Relaxed structures: Rh(111) on TiO2(110) (brookite structure)

The metal film is strained to fit the substrate, and the learned potential PET-MAD placed it. DFT then relaxed the substrate's upper half and the film's two nearest planes, with the rest of the film rigid.

The substrate's slab alone (64 O and 32 Ti atoms), relaxed in r2SCAN+rVV10:
96
Lattice="0 5.4434 0 -21.0056 0 0 0 0 27.2648" pbc="T T F"
O -16.553 1.974 5.5
O -6.05 1.974 5.5
O -11.488 3.722 5.784
O -0.985 3.722 5.784
O -19.255 4.314 5.97
O -8.752 4.314 5.97
O -19.132 1.864 6.11
O -8.629 1.864 6.11
O -13.744 5.202 6.058
O -3.241 5.202 6.058
Ti -15.301 0.796 6.253
Ti -4.798 0.796 6.253
Ti -17.625 3.183 6.277
Ti -7.122 3.183 6.277
O -10.935 0.993 6.458
O -0.433 0.993 6.458
O -14.132 2.246 6.528
O -3.63 2.246 6.528
O -16.578 4.71 6.454
O -6.075 4.71 6.454
Ti -20.674 2.935 6.616
Ti -10.172 2.935 6.616
Ti -12.193 5.083 6.922
Ti -1.69 5.083 6.922
Ti -19.662 0.308 7.065
Ti -9.16 0.308 7.065
O -20.776 4.433 7.96
O -10.273 4.433 7.96
O -15.548 0.899 8.089
O -5.045 0.899 8.089
O -17.809 3.223 8.161
O -7.306 3.223 8.161
Ti -13.979 2.324 8.275
Ti -3.477 2.324 8.275
O -18.336 0.509 8.415
O -7.833 0.509 8.415
O -12.443 3.429 8.383
O -1.94 3.429 8.383
O -20.382 2.006 8.496
O -9.879 2.006 8.496
O -12.774 0.665 8.569
O -2.271 0.665 8.569
Ti -16.654 4.905 8.569
Ti -6.151 4.905 8.569
O -15.263 3.627 8.73
O -4.761 3.627 8.73
Ti -18.636 2.206 9.537
Ti -8.133 2.206 9.537
Ti -10.89 3.237 9.452
Ti -0.387 3.237 9.452
O -14.261 1.819 10.261
O -3.758 1.819 10.261
Ti -12.87 0.541 10.422
Ti -2.367 0.541 10.422
O -16.748 4.783 10.422
O -6.245 4.783 10.422
O -19.646 3.439 10.493
O -9.143 3.439 10.493
O -17.082 2.021 10.607
O -6.58 2.021 10.607
O -11.188 4.938 10.575
O -0.686 4.938 10.575
Ti -15.543 3.123 10.715
Ti -5.041 3.123 10.715
O -11.716 2.224 10.83
O -1.213 2.224 10.83
O -13.976 4.547 10.902
O -3.473 4.547 10.902
O -19.251 1.013 11.029
O -8.748 1.013 11.029
Ti -20.365 5.139 11.924
Ti -9.863 5.139 11.924
Ti -17.33 0.365 12.069
Ti -6.827 0.365 12.069
Ti -19.35 2.514 12.373
Ti -8.847 2.514 12.373
O -12.945 0.736 12.536
O -2.442 0.736 12.536
O -15.39 3.2 12.464
O -4.887 3.2 12.464
O -18.588 4.453 12.53
O -8.085 4.453 12.53
Ti -11.898 2.263 12.715
Ti -1.395 2.263 12.715
Ti -14.222 4.649 12.739
Ti -3.719 4.649 12.739
O -15.779 0.244 12.934
O -5.277 0.244 12.934
O -20.894 3.583 12.879
O -10.391 3.583 12.879
O -20.771 1.133 13.019
O -10.268 1.133 13.019
O -18.035 1.724 13.206
O -7.532 1.724 13.206
O -12.97 3.471 13.494
O -2.467 3.471 13.494

The strained film alone (72 Rh atoms), relaxed in r2SCAN+rVV10:
72
Lattice="0 5.4434 0 -21.0056 0 0 0 0 27.2648" pbc="T T F"
Rh -15.843 0.038 15.781
Rh -11.175 0.341 15.781
Rh -6.507 0.643 15.781
Rh -1.839 0.945 15.781
Rh -18.177 1.248 15.781
Rh -13.509 1.55 15.781
Rh -8.841 1.853 15.781
Rh -4.173 2.155 15.781
Rh -20.511 2.457 15.781
Rh -15.843 2.76 15.781
Rh -11.175 3.062 15.781
Rh -6.507 3.365 15.781
Rh -1.839 3.667 15.781
Rh -18.177 3.97 15.781
Rh -13.509 4.272 15.781
Rh -8.841 4.574 15.781
Rh -4.173 4.877 15.781
Rh -20.511 5.179 15.781
Rh -14.286 0.184 17.919
Rh -9.618 0.487 17.919
Rh -4.95 0.789 17.919
Rh -0.282 1.091 17.919
Rh -16.62 1.394 17.919
Rh -11.952 1.696 17.919
Rh -7.284 1.999 17.919
Rh -2.616 2.301 17.919
Rh -18.954 2.603 17.919
Rh -14.286 2.906 17.919
Rh -9.618 3.208 17.919
Rh -4.95 3.511 17.919
Rh -0.282 3.813 17.919
Rh -16.62 4.115 17.919
Rh -11.952 4.418 17.919
Rh -7.284 4.72 17.919
Rh -2.616 5.023 17.919
Rh -18.954 5.325 17.919
Rh -17.395 0.023 20.061
Rh -12.727 0.326 20.061
Rh -8.059 0.628 20.061
Rh -3.391 0.931 20.061
Rh -19.729 1.233 20.061
Rh -15.061 1.535 20.061
Rh -10.393 1.838 20.061
Rh -5.725 2.14 20.061
Rh -1.058 2.443 20.061
Rh -17.395 2.745 20.061
Rh -12.727 3.047 20.061
Rh -8.059 3.35 20.061
Rh -3.391 3.652 20.061
Rh -19.729 3.955 20.061
Rh -15.061 4.257 20.061
Rh -10.393 4.559 20.061
Rh -5.725 4.862 20.061
Rh -1.058 5.164 20.061
Rh -15.839 0.124 22.249
Rh -11.171 0.427 22.249
Rh -6.503 0.729 22.249
Rh -1.836 1.031 22.249
Rh -18.173 1.334 22.249
Rh -13.505 1.636 22.249
Rh -8.837 1.939 22.249
Rh -4.169 2.241 22.249
Rh -20.507 2.543 22.249
Rh -15.839 2.846 22.249
Rh -11.171 3.148 22.249
Rh -6.503 3.451 22.249
Rh -1.836 3.753 22.249
Rh -18.173 4.055 22.249
Rh -13.505 4.358 22.249
Rh -8.837 4.66 22.249
Rh -4.169 4.963 22.249
Rh -20.507 5.265 22.249
